Relaxed structures from a DFT study of the midpoint of the slip by 1/3[1-100] on (0001) in a random hcp Ru0.667Mo0.333 alloy

They can include metastable forms and reference structures, such as a clean host or a free molecule. Learned potentials proposed many of the starting structures, and made any amorphous part.

The alloy (Mo24Ru48), relaxed in r2SCAN with the slip held at 50% of its length:
72
Lattice="8.2205 -4.7461 0 0 9.4922 0 -0.685 -0.3955 13.1783" pbc="T T T"
Ru 4.857 -1.966 1.217
Mo 3.364 0.419 1.233
Mo 6.073 0.448 1.156
Mo 0.654 5.014 1.208
Ru 7.583 -2.029 1.341
Ru 0.685 0.433 1.292
Ru 2.063 2.762 1.347
Ru 4.735 2.779 1.296
Ru 7.532 2.829 1.297
Ru 3.425 5.065 1.252
Ru 6.219 5.134 1.3
Mo 2.004 7.475 1.312
Mo 4.737 5.95 3.298
Ru 3.445 -1.168 3.439
Mo 6.204 -1.19 3.406
Ru 2.049 1.18 3.441
Ru 3.394 3.549 3.408
Mo 6.088 3.533 3.35
Ru 2.067 5.928 3.412
Ru 0.697 8.33 3.433
Ru 7.538 -3.593 3.463
Ru 4.785 1.165 3.468
Mo 7.587 1.222 3.469
Ru 0.701 3.557 3.48
Mo 2.099 7.489 5.537
Ru 7.532 -1.947 5.59
Ru 0.699 0.411 5.598
Ru 3.415 0.402 5.572
Ru 6.137 0.381 5.632
Ru 2.064 2.759 5.624
Ru 4.814 2.763 5.621
Mo 7.536 2.755 5.64
Ru 0.698 5.114 5.588
Ru 4.8 -1.995 5.668
Mo 3.435 5.075 5.685
Mo 6.222 5.197 5.688
Mo 4.762 1.194 7.734
Ru 7.529 -3.562 7.829
Ru 3.435 -1.212 7.764
Ru 6.152 -1.189 7.77
Ru 2.063 1.18 7.764
Mo 7.546 1.194 7.787
Mo 0.69 3.511 7.754
Ru 3.407 3.564 7.799
Ru 6.161 3.562 7.814
Ru 2.052 5.922 7.846
Ru 4.782 5.936 7.812
Mo 0.719 8.388 7.879
Mo 4.737 -1.982 9.947
Ru 3.415 5.151 9.949
Ru 7.52 -1.98 9.996
Ru 0.685 0.422 10.005
Mo 3.43 0.387 10.049
Mo 6.216 0.394 10.019
Mo 2.08 2.798 10.047
Ru 4.836 2.804 9.99
Ru 7.525 2.787 9.985
Ru 0.691 5.101 9.992
Ru 6.166 5.173 9.963
Ru 2.004 7.493 9.986
Ru 7.545 -3.587 12.089
Ru 4.795 1.267 12.084
Ru 0.692 3.517 12.135
Ru 3.472 3.532 12.085
Ru 6.143 3.577 12.089
Mo 2.097 5.944 12.133
Ru 0.662 8.36 12.095
Ru 3.378 -1.166 12.15
Mo 6.208 -1.232 12.235
Ru 2.016 1.224 12.161
Mo 7.564 1.304 12.24
Mo 4.829 5.858 12.245

The alloy (Mo24Ru48), relaxed in r2SCAN with the slip held at 50% of its length:
72
Lattice="8.2205 -4.7461 0 0 9.4922 0 0 -0.791 13.1969" pbc="T T T"
Ru 8.211 3.133 1.042
Ru 5.477 3.197 1.049
Ru 4.087 5.518 1.036
Ru 6.918 -3.989 1.121
Ru 5.487 -1.607 1.126
Ru 1.36 0.807 1.126
Mo 4.06 0.773 1.116
Ru 0.017 3.152 1.112
Ru 2.764 3.175 1.074
Mo 1.357 5.475 1.193
Mo 2.724 7.838 1.243
Mo 6.731 0.89 1.342
Mo 5.419 5.582 3.238
Mo 6.784 3.217 3.311
Mo 6.866 -1.653 3.386
Ru 2.78 5.535 3.436
Ru 1.331 7.932 3.424
Ru 4.099 -1.524 3.49
Ru 0.047 0.784 3.486
Ru 2.726 0.796 3.481
Ru 4.104 3.109 3.453
Ru 1.433 3.16 3.451
Mo 0.042 5.503 3.545
Ru 5.442 0.768 3.571
Mo 2.751 7.073 5.503
Ru 5.471 -2.381 5.64
Ru 1.379 -0.007 5.594
Ru 4.086 -0.002 5.63
Ru 6.827 -0.022 5.623
Ru 0.019 2.414 5.576
Ru 2.748 2.355 5.61
Ru 5.527 2.368 5.599
Mo 8.203 2.402 5.611
Ru 1.399 4.703 5.567
Mo 4.143 4.663 5.617
Mo 6.898 4.836 5.641
Ru 2.728 0.784 7.744
Mo 5.439 0.799 7.75
Mo 1.367 3.108 7.739
Ru 8.204 -3.968 7.794
Ru 4.111 -1.621 7.765
Ru 6.84 -1.591 7.758
Ru 4.101 3.172 7.764
Ru 6.843 3.162 7.82
Ru 2.751 5.531 7.829
Ru 5.473 5.536 7.815
Mo 0.032 5.575 7.756
Mo 1.406 8 7.908
Mo 5.47 -2.377 9.892
Mo 6.887 0.049 9.916
Ru 1.389 4.706 9.946
Ru 4.11 4.747 9.933
Ru 8.191 -2.378 9.996
Ru 1.353 0.036 10.019
Mo 4.097 -0.028 10.045
Mo 2.751 2.387 10.026
Ru 5.504 2.405 10.009
Ru 8.208 2.403 10.002
Ru 6.861 4.757 9.956
Ru 2.705 7.093 9.972
Ru 5.501 0.775 12.146
Ru 1.377 3.143 12.129
Ru 4.097 3.144 12.131
Ru 6.816 3.174 12.146
Mo 2.741 5.531 12.073
Ru 8.211 -3.96 12.157
Ru 4.106 -1.566 12.177
Ru 2.73 0.797 12.196
Mo 5.501 5.546 12.222
Mo 0.032 5.591 12.166
Ru 1.396 7.949 12.151
Mo 6.892 -1.526 12.272

The alloy (Mo24Ru48), relaxed in r2SCAN with the slip held at 50% of its length:
72
Lattice="8.2205 -4.7461 0 0 9.4922 0 0.685 -0.3955 13.1742" pbc="T T T"
Ru 6.858 -3.958 1.136
Ru 8.218 -1.603 1.136
Mo 4.086 0.785 1.125
Ru 2.767 3.168 1.12
Ru 8.201 3.182 1.147
Ru 5.496 -1.612 1.152
Ru 1.349 0.789 1.158
Mo 6.87 0.812 1.242
Ru 5.48 3.197 1.159
Mo 1.338 5.439 1.184
Ru 4.082 5.531 1.152
Mo 2.668 7.887 1.23
Ru 8.262 -3.149 3.272
Ru 4.145 -0.757 3.263
Ru 1.388 -0.732 3.326
Ru 2.719 1.583 3.258
Ru 5.458 1.564 3.299
Ru 1.4 3.929 3.286
Ru 4.079 3.918 3.261
Mo 6.815 3.938 3.3
Ru 2.746 6.304 3.313
Mo 5.444 6.321 3.277
Mo 6.835 -0.825 3.374
Mo 8.221 1.621 3.464
Mo 3.529 -1.956 5.472
Mo 7.577 -4.304 5.609
Ru 4.761 0.435 5.605
Ru 2.058 0.461 5.63
Ru 3.441 2.728 5.642
Ru 6.201 2.744 5.599
Ru 0.686 2.819 5.597
Ru 1.994 5.115 5.572
Mo 4.759 5.054 5.608
Mo 0.791 7.478 5.634
Ru 6.17 -2.005 5.709
Ru 7.483 0.341 5.705
Mo 6.119 1.206 7.705
Mo 2.079 3.535 7.669
Ru 4.809 -1.195 7.752
Ru 7.555 -1.209 7.782
Mo 2.086 -1.127 7.807
Ru 0.664 1.184 7.767
Ru 3.423 1.171 7.756
Ru 4.796 3.563 7.764
Ru 7.518 3.564 7.793
Mo 0.679 5.947 7.801
Ru 3.419 5.93 7.797
Ru 6.15 5.919 7.784
Ru 7.548 -4.339 9.934
Mo 6.134 -1.996 9.901
Ru 2.084 5.101 9.947
Ru 4.787 5.142 9.911
Ru 3.38 7.502 9.941
Ru 2.036 0.424 9.975
Mo 4.784 0.391 10.045
Mo 7.572 0.407 9.959
Ru 0.691 2.754 9.974
Mo 3.433 2.792 9.995
Ru 6.187 2.802 9.998
Ru 0.668 7.566 9.959
Mo 3.468 5.943 12.037
Ru 4.772 -1.178 12.127
Ru 2.059 -1.144 12.108
Ru 0.69 1.177 12.13
Ru 6.18 1.199 12.122
Ru 4.784 3.537 12.134
Mo 0.744 6.025 12.103
Mo 7.538 -1.165 12.189
Ru 3.398 1.193 12.187
Ru 7.514 3.55 12.171
Ru 2.069 3.565 12.156
Mo 6.184 5.896 12.184

The alloy (Mo24Ru48), relaxed in r2SCAN with the slip held at 50% of its length:
72
Lattice="8.2205 -4.7461 0 0 9.4922 0 -0.685 0.3955 13.1907" pbc="T T T"
Ru 6.849 -3.952 1.119
Ru 5.476 -1.614 1.108
Ru 1.348 0.796 1.141
Mo 4.101 0.79 1.078
Mo 6.868 0.815 1.116
Ru 2.765 3.164 1.13
Ru 5.484 3.193 1.136
Ru 4.069 5.516 1.141
Ru -0.01 7.951 1.1
Ru 0.015 3.12 1.153
Mo 1.323 5.442 1.177
Mo 2.683 7.888 1.199
Mo 6.804 3.968 3.242
Mo 5.416 6.352 3.235
Ru 1.361 -0.78 3.313
Ru 4.1 -0.769 3.302
Ru 0.014 1.53 3.322
Ru 2.734 1.574 3.286
Ru 5.48 1.561 3.301
Ru 1.399 3.953 3.346
Ru 4.103 3.954 3.299
Ru 2.75 6.32 3.341
Mo 6.897 -0.822 3.352
Mo 0.014 6.368 3.434
Mo 2.808 -1.615 5.431
Ru 4.101 0.831 5.355
Ru 2.74 3.129 5.449
Ru 0.019 3.168 5.398
Ru 5.552 3.176 5.368
Ru 5.442 -1.565 5.515
Ru 6.773 0.746 5.487
Ru 1.41 0.822 5.452
Ru 1.334 5.508 5.461
Mo 6.885 -3.835 5.611
Mo 4.134 5.368 5.643
Mo 0.032 7.925 5.635
Mo 4.648 2.059 7.587
Mo 0.701 4.271 7.686
Ru 6.202 -0.458 7.828
Ru 3.476 -0.408 7.754
Mo 0.778 -0.288 7.84
Ru 2.028 2.017 7.83
Mo 7.494 1.961 7.79
Ru 6.214 4.288 7.779
Ru 4.811 6.705 7.802
Ru 2.055 6.77 7.773
Ru 7.507 -2.764 7.86
Ru 3.382 4.337 7.884
Mo 4.777 -1.204 9.856
Mo 6.185 1.208 9.891
Ru 0.718 5.893 9.913
Ru 3.411 5.964 9.931
Ru 2.019 8.291 9.945
Ru 6.165 -3.556 9.955
Ru 7.542 -1.187 9.989
Ru 0.662 1.219 9.972
Mo 3.413 1.173 9.958
Ru 4.82 3.573 9.951
Ru 7.533 3.582 9.955
Mo 2.06 3.591 10.054
Ru 7.536 -2.768 12.113
Ru 3.407 -0.382 12.127
Ru 0.695 -0.345 12.102
Ru 4.802 1.994 12.099
Ru 3.43 4.325 12.122
Ru 6.137 4.337 12.143
Mo 2.08 6.74 12.056
Mo -0.616 6.812 12.097
Mo 6.185 -0.379 12.231
Ru 2.039 1.976 12.172
Ru 0.694 4.35 12.166
Mo 4.79 6.683 12.195

The alloy (Mo24Ru48), relaxed in r2SCAN with the slip held at 50% of its length:
72
Lattice="8.2205 -4.7461 0 0 9.4922 0 0 0.791 13.1932" pbc="T T T"
Ru 5.482 -1.611 1.118
Ru 1.354 0.81 1.108
Mo 4.093 0.789 1.086
Ru 0.002 3.13 1.125
Ru 2.755 3.167 1.1
Ru 5.48 3.181 1.103
Ru 8.219 3.18 1.062
Ru 4.081 5.517 1.125
Ru 6.862 5.54 1.112
Mo 6.843 0.824 1.181
Mo 1.315 5.436 1.177
Mo 2.707 7.892 1.192
Mo 6.798 3.937 3.208
Mo 5.424 6.32 3.206
Ru 4.115 -0.78 3.341
Mo 6.881 -0.813 3.282
Ru 0.014 1.558 3.326
Ru 2.727 1.576 3.309
Ru 5.458 1.581 3.341
Ru 4.088 3.94 3.287
Ru 2.758 6.323 3.303
Ru 1.361 8.737 3.262
Ru 1.384 3.931 3.35
Mo 0.064 6.39 3.385
Ru 4.102 0.794 5.443
Mo 2.737 7.88 5.437
Ru 5.491 -1.603 5.544
Ru 1.387 0.786 5.465
Ru 6.825 0.767 5.47
Ru 0.018 3.202 5.499
Ru 2.765 3.154 5.483
Ru 5.509 3.182 5.475
Mo 8.166 3.188 5.537
Ru 1.414 5.487 5.477
Mo 4.134 5.459 5.599
Mo 6.901 5.598 5.559
Mo 0.159 6.313 7.509
Ru 8.179 -3.17 7.644
Ru 4.089 -0.809 7.587
Ru 6.854 -0.71 7.636
Ru 2.72 1.577 7.565
Mo 5.42 1.567 7.558
Mo 1.363 3.793 7.677
Ru 6.781 3.91 7.722
Ru 4.103 3.959 7.701
Ru 2.787 6.363 7.672
Ru 5.473 6.357 7.675
Mo 1.369 8.829 7.821
Mo 5.438 -0.846 9.8
Mo 6.867 1.706 9.757
Ru 1.4 1.646 9.949
Ru 1.405 6.248 9.936
Ru 6.877 -3.162 9.995
Ru 2.733 -0.815 10.006
Mo 4.08 1.565 10.003
Mo 2.729 3.981 10.035
Ru 5.511 3.98 10.044
Ru 8.194 3.968 9.997
Ru 4.137 6.309 9.955
Ru 8.154 -0.779 10.051
Mo 2.747 7.136 12.021
Mo 0.037 7.169 12.033
Ru 4.121 0.021 12.113
Ru 1.392 0.051 12.109
Ru 0.012 2.366 12.09
Ru 5.504 2.361 12.083
Ru 4.092 4.733 12.135
Ru 6.823 4.747 12.148
Mo 5.481 -2.387 12.191
Mo 6.864 0.016 12.174
Ru 2.732 2.376 12.155
Ru 1.375 4.757 12.156

The alloy (Mo24Ru48), relaxed in r2SCAN with the slip held at 50% of its length:
72
Lattice="8.2205 -4.7461 0 0 9.4922 0 0.685 0.3955 13.1844" pbc="T T T"
Ru 5.486 -1.61 1.069
Ru 8.226 -1.613 1.12
Ru 1.367 0.792 1.118
Mo 4.11 0.775 1.093
Mo 6.839 0.812 1.088
Ru 5.495 3.181 1.092
Ru 8.205 3.189 1.072
Mo 1.28 5.454 1.133
Ru 4.071 5.532 1.103
Ru 6.86 5.554 1.102
Mo 2.696 7.87 1.139
Ru 2.778 3.173 1.151
Mo 6.799 3.952 3.208
Mo 5.418 6.328 3.199
Ru 8.25 -3.185 3.288
Ru 4.118 -0.768 3.316
Mo 6.872 -0.825 3.297
Ru 2.736 1.574 3.265
Ru 5.469 1.576 3.341
Ru 1.382 3.945 3.325
Ru 4.096 3.945 3.274
Ru 2.744 6.314 3.295
Ru 1.369 8.73 3.289
Mo 8.26 1.622 3.386
Ru 4.097 0.806 5.448
Mo 2.78 7.879 5.374
Ru 5.488 -1.59 5.528
Ru 8.236 -1.555 5.482
Ru 1.394 0.811 5.483
Ru 6.816 0.773 5.462
Ru 2.744 3.141 5.48
Ru 5.492 3.148 5.477
Mo 8.209 3.16 5.506
Ru 1.386 5.512 5.458
Mo 6.906 5.604 5.514
Mo 4.124 5.459 5.556
Ru 6.84 -0.777 7.619
Mo 5.447 1.594 7.63
Ru 6.83 3.963 7.647
Ru 8.201 -3.182 7.668
Ru 4.136 -0.801 7.659
Ru 2.751 1.584 7.651
Mo 8.236 1.576 7.662
Mo 1.381 3.918 7.653
Ru 4.077 3.954 7.652
Ru 2.736 6.328 7.724
Ru 5.472 6.336 7.665
Mo 1.409 8.743 7.726
Ru 8.155 3.187 9.74
Mo 5.484 -1.591 9.793
Ru 8.224 -1.607 9.77
Ru 1.377 0.835 9.823
Ru 5.471 3.203 9.762
Ru 1.373 5.499 9.85
Ru 4.153 5.528 9.781
Ru 6.878 5.524 9.774
Ru 2.738 7.943 9.794
Mo 4.075 0.807 9.929
Mo 6.891 0.817 9.956
Mo 2.708 3.146 9.951
Mo 3.436 6.696 11.959
Mo 0.754 6.892 11.987
Ru 2.039 -0.322 12.133
Ru 0.699 1.949 12.112
Ru 6.115 2.024 12.095
Ru 4.785 4.301 12.143
Mo 6.177 -2.819 12.164
Ru 4.752 -0.427 12.174
Mo 7.635 -0.4 12.154
Ru 3.422 1.999 12.24
Ru 7.485 4.342 12.172
Ru 2.1 4.362 12.238

The alloy (Mo24Ru48), relaxed in r2SCAN with the slip held at 50% of its length:
72
Lattice="8.2194 -4.7455 0 0 9.4909 0 -0.6849 -0.3955 13.1841" pbc="T T T"
Mo 6.121 5.109 1.146
Mo 4.717 2.713 1.231
Mo 7.587 -2.056 1.329
Mo 4.785 -1.988 1.271
Ru 0.678 0.36 1.258
Ru 3.481 0.421 1.264
Ru 6.189 0.397 1.297
Ru 7.507 2.803 1.301
Ru 2.098 2.857 1.252
Ru 0.682 5.166 1.326
Ru 3.351 5.195 1.301
Ru 2.04 7.496 1.258
Mo 1.995 1.211 3.275
Ru 7.516 -3.547 3.421
Mo 3.385 -1.2 3.401
Ru 6.173 -1.175 3.432
Ru 4.81 1.161 3.448
Ru 7.5 1.175 3.394
Ru 2.04 5.92 3.434
Ru 4.788 5.917 3.403
Ru 0.678 8.304 3.423
Ru 0.7 3.57 3.487
Mo 3.459 3.601 3.493
Mo 6.241 3.573 3.514
Mo 4.857 -2.01 5.607
Ru 7.573 -1.98 5.612
Mo 0.649 0.374 5.588
Mo 3.493 0.435 5.616
Ru 6.151 0.393 5.648
Ru 2.087 2.775 5.616
Ru 4.805 2.805 5.631
Ru 7.525 2.785 5.615
Ru 6.182 5.149 5.649
Mo 0.698 5.19 5.574
Ru 2.058 7.548 5.589
Ru 3.4 5.16 5.654
Mo 0.679 3.565 7.744
Ru 7.524 -3.568 7.781
Ru 6.167 -1.173 7.79
Mo 2.039 1.167 7.83
Ru 4.809 1.2 7.806
Ru 7.513 1.157 7.786
Ru 3.418 3.552 7.768
Ru 6.178 3.562 7.814
Ru 2.083 5.889 7.789
Ru 4.793 5.918 7.805
Mo 3.443 -1.215 7.873
Mo 0.636 8.213 7.853
Ru 0.663 0.391 9.941
Ru 4.832 -1.97 9.95
Ru 7.568 -2.005 9.975
Ru 3.423 0.408 9.995
Mo 6.12 0.365 9.969
Ru 7.528 2.746 10
Ru 4.812 2.792 9.953
Mo 3.437 5.201 9.98
Ru 6.187 5.152 9.96
Ru 2.038 7.557 9.997
Mo 2.108 2.743 10.141
Mo 0.68 5.153 10.051
Ru 7.504 -3.562 12.085
Mo 3.442 -1.223 12.077
Ru 6.16 3.543 12.07
Ru 0.642 3.56 12.122
Ru 4.813 5.913 12.081
Ru 0.682 8.255 12.102
Mo 6.258 -1.215 12.235
Ru 7.464 1.179 12.202
Mo 4.821 1.286 12.163
Ru 3.438 3.636 12.172
Ru 2.102 5.946 12.169
Mo 1.895 1.107 12.294

The alloy (Mo24Ru48), relaxed in r2SCAN with the slip held at 50% of its length:
72
Lattice="8.2194 -4.7455 0 0 9.4909 0 0 -0.7909 13.1881" pbc="T T T"
Ru 1.361 0.724 1.027
Mo 6.858 -3.959 1.102
Ru 2.684 -1.563 1.132
Ru 4.138 0.742 1.063
Ru 6.851 0.749 1.068
Ru 2.72 3.172 1.141
Ru 1.341 5.519 1.083
Ru 4.039 5.53 1.06
Ru 0.002 7.911 1.13
Mo 5.407 3.222 1.231
Mo 5.477 -1.532 1.312
Mo 0.137 3.211 1.293
Mo 2.686 0.821 3.2
Ru 5.491 5.505 3.332
Ru 8.212 -3.9 3.429
Ru 5.506 0.84 3.387
Ru 8.212 0.806 3.399
Ru 2.712 5.549 3.353
Mo 4.043 -1.675 3.503
Ru 6.883 -1.563 3.507
Mo 6.947 3.136 3.505
Ru 1.366 7.927 3.509
Ru 1.388 3.122 3.583
Mo 4.056 3.199 3.576
Mo 1.331 -0.01 5.509
Mo 4.181 0.063 5.507
Mo 1.394 4.785 5.537
Mo 5.536 -2.397 5.573
Ru 6.832 0.006 5.587
Ru 0.033 2.348 5.645
Ru 5.5 2.407 5.61
Ru 8.207 2.385 5.615
Ru 6.867 4.75 5.621
Ru 4.085 4.79 5.627
Ru 2.731 7.147 5.613
Ru 2.778 2.351 5.653
Ru 8.208 -3.992 7.797
Ru 6.841 -1.574 7.797
Ru 5.477 0.8 7.781
Ru 8.203 0.763 7.755
Mo 1.345 3.174 7.772
Ru 4.125 3.174 7.76
Ru 6.855 3.172 7.778
Ru 2.774 5.489 7.78
Ru 5.486 5.521 7.794
Mo 4.14 -1.602 7.878
Mo 2.722 0.774 7.857
Mo 1.327 7.821 7.851
Mo 6.82 -0.014 9.874
Ru 5.501 2.386 9.949
Mo 4.134 4.79 9.947
Ru 5.512 -2.381 9.964
Ru 1.357 -0.009 9.953
Ru 4.135 -0.002 9.962
Ru 0.02 2.339 9.955
Mo 2.766 2.367 10.01
Ru 8.197 2.366 10
Ru 6.862 4.736 10
Mo 1.355 4.78 10.02
Ru 2.736 7.177 9.998
Ru 8.194 -3.936 12.113
Mo 4.084 -1.646 12.142
Ru 6.854 3.155 12.145
Ru 1.367 7.88 12.138
Mo 6.882 -1.658 12.224
Mo 2.677 0.832 12.217
Ru 8.206 0.807 12.197
Mo 5.515 0.85 12.173
Ru 1.334 3.177 12.16
Ru 4.129 3.159 12.187
Ru 2.738 5.548 12.17
Ru 5.461 5.511 12.164

The alloy (Mo24Ru48), relaxed in r2SCAN with the slip held at 50% of its length:
72
Lattice="8.2194 -4.7455 0 0 9.4909 0 0.6849 -0.3955 13.1996" pbc="T T T"
Ru 2.749 -1.577 1.109
Ru 1.355 0.751 1.128
Mo 5.437 3.137 1.125
Ru 2.753 3.181 1.122
Ru 8.196 3.164 1.106
Ru 1.347 5.514 1.147
Mo 6.833 5.535 1.14
Ru 4.059 5.565 1.098
Mo 5.473 -1.516 1.166
Ru 4.126 0.792 1.157
Ru 6.852 0.807 1.157
Mo 8.274 -1.627 1.265
Mo 2.709 1.592 3.211
Ru 2.67 6.349 3.219
Ru 5.452 6.303 3.224
Ru 1.34 8.653 3.216
Ru 6.831 -0.745 3.266
Ru 5.504 1.635 3.275
Ru 8.193 1.565 3.253
Mo 4.118 4.095 3.33
Ru 8.215 -3.172 3.376
Mo 4.044 -0.864 3.386
Ru 1.455 3.934 3.423
Mo 6.973 3.911 3.519
Mo 6.257 -2.097 5.452
Mo 1.996 0.38 5.458
Mo 4.905 0.458 5.5
Ru 7.528 0.387 5.646
Ru 3.473 2.778 5.589
Mo 2.092 5.267 5.569
Ru 0.641 7.51 5.586
Ru 3.431 -1.935 5.716
Ru 0.676 2.764 5.688
Ru 6.142 2.803 5.685
Ru 4.793 5.145 5.683
Ru 7.541 -4.326 5.753
Mo 3.4 1.146 7.737
Mo 2.052 3.564 7.692
Ru 6.157 -3.555 7.812
Mo 4.821 -1.216 7.849
Ru 7.516 -1.164 7.781
Ru 0.679 1.183 7.822
Ru 6.178 1.193 7.767
Ru 4.789 3.534 7.762
Ru 7.544 3.555 7.812
Ru 0.684 5.925 7.77
Ru 3.466 5.86 7.795
Mo 2 8.244 7.764
Ru 4.801 0.409 9.943
Mo 7.512 0.388 9.871
Ru 7.548 -4.353 9.972
Ru 6.19 -1.973 9.969
Ru 3.397 -1.929 9.962
Ru 2.052 0.397 9.963
Ru 0.709 2.746 9.956
Mo 3.458 2.737 10.02
Ru 6.182 2.779 9.956
Mo 2.059 5.158 10.019
Mo 4.811 5.183 9.955
Ru 0.677 7.499 9.985
Mo 4.757 -1.225 12.06
Ru 0.662 1.195 12.114
Mo 6.205 1.23 12.143
Ru 2.037 3.572 12.134
Ru 7.55 3.563 12.121
Ru 6.148 5.908 12.145
Ru 2.035 8.282 12.134
Mo 7.597 -1.242 12.151
Mo 3.353 1.196 12.238
Ru 4.803 3.563 12.167
Ru 0.669 5.943 12.213
Ru 3.406 5.931 12.182

The alloy (Mo24Ru48), relaxed in r2SCAN with the slip held at 50% of its length:
72
Lattice="8.2194 -4.7455 0 0 9.4909 0 -0.6849 0.3955 13.1729" pbc="T T T"
Ru 2.734 -1.577 1.119
Ru 1.361 0.742 1.139
Ru 4.108 0.8 1.134
Mo 5.435 3.127 1.132
Ru 2.751 3.185 1.116
Mo 6.816 5.544 1.069
Ru 4.078 5.56 1.087
Ru -0.009 7.918 1.139
Mo 5.468 -1.541 1.225
Ru 6.86 0.792 1.151
Mo 0.057 3.127 1.183
Ru 1.357 5.539 1.151
Ru 1.37 -0.788 3.313
Ru 6.855 -0.776 3.335
Ru -0.03 1.588 3.321
Mo 2.691 1.612 3.251
Ru 1.376 3.964 3.346
Ru -0.029 6.313 3.26
Ru 2.74 6.33 3.268
Ru 5.458 6.3 3.332
Mo 4.066 -0.809 3.366
Ru 5.487 1.555 3.355
Mo 4.135 4 3.396
Mo 6.946 3.968 3.447
Ru 0.012 3.143 5.428
Mo 1.42 5.603 5.354
Ru 6.826 -3.938 5.518
Ru 2.732 -1.522 5.454
Mo 1.345 0.727 5.496
Ru 6.858 0.813 5.481
Ru 2.768 3.196 5.491
Ru 5.47 3.236 5.455
Ru 4.019 5.571 5.516
Ru 0.008 7.83 5.459
Mo 5.562 -1.65 5.562
Mo 4.236 0.87 5.6
Mo 0.601 4.398 7.633
Mo 2.029 1.985 7.709
Ru 7.585 -2.803 7.814
Mo 3.405 -0.449 7.787
Ru 6.132 -0.389 7.789
Ru 7.538 1.915 7.804
Ru 4.835 2.05 7.846
Ru 6.173 4.342 7.811
Ru 3.46 4.354 7.814
Ru 2.119 6.678 7.789
Ru 4.831 6.672 7.828
Mo 0.576 9.006 7.816
Ru 7.567 -1.207 9.904
Ru 2.034 -1.124 9.943
Ru 0.695 1.185 9.945
Ru 3.425 1.187 9.92
Mo 6.123 1.159 9.874
Mo 2.105 3.532 9.93
Mo 3.432 5.982 9.904
Ru 6.184 -3.565 9.954
Ru 4.811 -1.186 9.962
Ru 7.518 3.548 9.963
Ru 4.812 3.587 9.968
Mo 0.689 5.945 9.979
Ru 7.52 -2.763 12.086
Mo 6.226 -0.465 12.136
Mo 3.39 -0.436 12.077
Mo 4.823 2.024 12.131
Ru 3.424 4.35 12.144
Ru 6.178 4.348 12.109
Ru 0.674 4.373 12.106
Ru 2.037 6.73 12.148
Ru 4.775 6.706 12.111
Ru 0.673 9.072 12.11
Mo 1.982 1.996 12.229
Ru 7.52 1.983 12.163

The alloy (Mo24Ru48), relaxed in r2SCAN with the slip held at 50% of its length:
72
Lattice="8.2194 -4.7455 0 0 9.4909 0 0 0.7909 13.194" pbc="T T T"
Ru 1.354 0.746 1.117
Ru 4.111 0.799 1.12
Mo 5.436 3.122 1.089
Ru 2.748 3.195 1.082
Ru 8.217 3.16 1.094
Ru 1.349 5.545 1.132
Mo 6.822 5.544 1.055
Ru 4.073 5.561 1.087
Ru 2.721 7.901 1.086
Mo 5.476 -1.546 1.219
Ru 6.865 0.798 1.15
Mo 0.062 3.138 1.188
Mo 2.687 1.622 3.162
Ru 8.216 -3.148 3.333
Mo 4.05 -0.822 3.298
Ru 6.866 -0.789 3.279
Ru 5.482 1.558 3.312
Ru 8.199 1.579 3.291
Ru 1.387 3.963 3.345
Mo 4.118 4.011 3.348
Ru 2.733 6.332 3.265
Ru 5.481 6.301 3.328
Ru 1.365 8.696 3.333
Mo 6.92 3.953 3.386
Mo 1.4 5.579 5.403
Mo 5.533 -1.597 5.509
Mo 1.355 0.766 5.491
Mo 4.163 0.843 5.453
Ru 6.838 0.764 5.471
Ru 0.023 3.167 5.502
Ru 2.773 3.178 5.528
Ru 5.48 3.209 5.478
Ru 8.215 3.19 5.495
Ru 4.079 5.539 5.518
Ru 6.878 5.538 5.514
Ru 2.738 7.939 5.532
Ru 5.465 1.583 7.54
Ru 0.013 6.291 7.52
Ru 8.167 -3.158 7.64
Ru 6.835 -0.749 7.641
Ru 4.176 3.953 7.623
Ru 6.868 3.954 7.633
Ru 2.755 6.279 7.647
Ru 5.496 6.349 7.615
Mo 1.348 3.91 7.68
Mo 4.153 -0.788 7.768
Mo 2.731 1.565 7.799
Mo 1.276 8.569 7.765
Mo 6.836 1.652 9.733
Mo 2.821 3.913 9.935
Mo 4.122 6.41 9.91
Ru 6.857 -3.178 10.008
Ru 2.722 -0.769 9.996
Ru 5.53 -0.835 10.014
Ru 8.211 -0.81 9.984
Ru 1.332 1.595 9.968
Ru 4.151 1.576 9.965
Ru 8.196 3.94 10.045
Ru 5.529 3.98 10.023
Mo 1.308 6.315 9.962
Ru 5.464 -2.405 12.124
Ru 8.211 -2.356 12.115
Mo 4.081 -0.057 12.073
Ru 1.373 -0.013 12.132
Mo 6.901 -0.017 12.103
Mo 5.488 2.409 12.073
Ru 8.193 2.361 12.148
Ru 6.867 4.749 12.143
Ru 1.357 4.759 12.109
Ru 4.11 4.757 12.142
Ru 2.731 7.098 12.123
Mo 2.664 2.396 12.19
